Relaxed crystal structures

SrSnN2 (I-42d), relaxed in PBE:
{"group": "I-42d", "cell": {"a": 5.943, "c": 7.931}, "sites": [["Sr", "4b", 0, 0, 0.5], ["Sn", "4a", 0, 0, 0], ["N", "8d", 0.1858, 0.25, 0.125]]}

SrCaZnN2 (I4mm), relaxed in r2SCANh:
{"group": "I4mm", "cell": {"a": 3.728, "c": 12.624}, "sites": [["Sr", "2a", 0, 0, 0.343], ["Ca", "2a", 0, 0, 0.666], ["Zn", "2a", 0, 0, 0.0016], ["N", "2a", 0, 0, 0.1452], ["N", "2a", 0, 0, 0.8573]]}
